Relaxed point defects in BaY2NiO5 (Immm)

Each is one defect in a periodic cell, named by the atoms that it adds and removes. Nearby atoms may have rearranged, and its site needn't be the most stable one. Unless it was free, the lattice is the bulk crystal's, which may come from another functional.

One O vacancy (Ba12Ni12O59Y24), relaxed in r2SCAN+U:
107
Lattice="-5.6581 8.6416 5.6733 -5.6581 -8.6416 5.6733 -7.5441 0 22.6933" pbc="T T T"
Ba 0 0 0
Y -1.836 0 3.406
O -3.77 -4.371 3.982
O -3.75 -1.379 3.996
O -3.75 1.379 3.996
O -3.77 4.371 3.982
O -5.658 -5.723 5.673
Ba -5.658 -2.875 5.673
O -5.658 0 5.673
Ni -3.735 0 5.673
Ba -5.658 2.875 5.673
O -5.658 5.723 5.673
O -3.748 -1.381 7.352
O -3.748 1.381 7.352
Y -5.638 -5.755 7.976
Y -5.657 0 7.96
Y -5.638 5.755 7.976
Y -7.552 -2.875 9.031
Y -7.552 2.875 9.031
O -9.462 -1.505 9.618
O -5.657 -1.496 9.634
O -9.462 1.505 9.618
O -5.657 1.496 9.634
O -5.655 -4.258 9.653
O -5.655 4.258 9.653
Ba -7.524 -5.771 11.344
Ni -9.432 -2.885 11.328
O -7.545 -2.871 11.332
Ni -5.661 -2.882 11.337
Ba -7.55 0 11.325
Ba -3.771 0 11.346
Ni -9.432 2.885 11.328
O -7.545 2.871 11.332
Ni -5.661 2.882 11.337
Ba -7.524 5.771 11.344
O -9.416 -4.267 13.045
O -9.434 -1.493 12.983
O -9.434 1.493 12.983
O -9.416 4.267 13.045
O -5.685 -1.497 13.061
O -5.685 1.497 13.061
Y -7.556 -2.883 13.643
Y -7.556 2.883 13.643
Y -9.416 -5.775 14.713
Y -9.429 0 14.664
Y -5.708 0 14.748
Y -9.416 5.775 14.713
O -7.535 -4.378 15.336
O -11.225 -1.381 15.339
O -7.631 -1.38 15.332
O -11.225 1.381 15.339
O -7.631 1.38 15.332
O -7.535 4.378 15.336
O -9.43 -5.805 17.02
Ba -9.43 -2.901 17.02
O -13.117 0 17.021
Ni -11.088 0 17.022
Ni -7.772 0 17.018
O -5.744 0 17.019
Ba -9.43 2.901 17.02
O -9.43 5.805 17.02
O -11.326 -4.378 18.704
O -11.23 -1.38 18.708
O -7.635 -1.381 18.701
O -11.23 1.38 18.708
O -7.635 1.381 18.701
O -11.326 4.378 18.704
Y -9.444 -5.775 19.327
Y -13.152 0 19.292
Y -9.444 5.775 19.327
Y -9.431 0 19.376
Y -11.304 -2.883 20.397
Y -11.304 2.883 20.397
O -9.444 -4.267 20.995
O -13.176 -1.497 20.979
O -13.176 1.497 20.979
O -9.444 4.267 20.995
O -9.426 -1.493 21.057
O -9.426 1.493 21.057
Ba -11.336 -5.771 22.696
Ni -13.199 -2.883 22.703
O -11.315 -2.871 22.707
Ni -9.429 -2.885 22.712
Ba -11.311 0 22.714
Ni -13.199 2.883 22.703
O -11.315 2.871 22.707
Ni -9.429 2.885 22.712
Ba -11.336 5.771 22.696
O -13.206 -4.258 24.387
O -13.203 -1.496 24.406
O -9.398 -1.505 24.422
O -13.203 1.496 24.406
O -9.398 1.505 24.422
O -13.206 4.258 24.387
Y -11.308 -2.875 25.008
Y -11.308 2.875 25.008
Y -13.222 -5.755 26.063
Y -13.203 0 26.08
Y -13.222 5.755 26.063
O -15.113 -1.381 26.688
O -15.113 1.381 26.688
Ni -15.125 0 28.367
O -15.11 -1.379 30.043
O -15.11 1.379 30.043
O -15.09 -4.371 30.057
O -15.09 4.371 30.057
Y -17.024 0 30.633
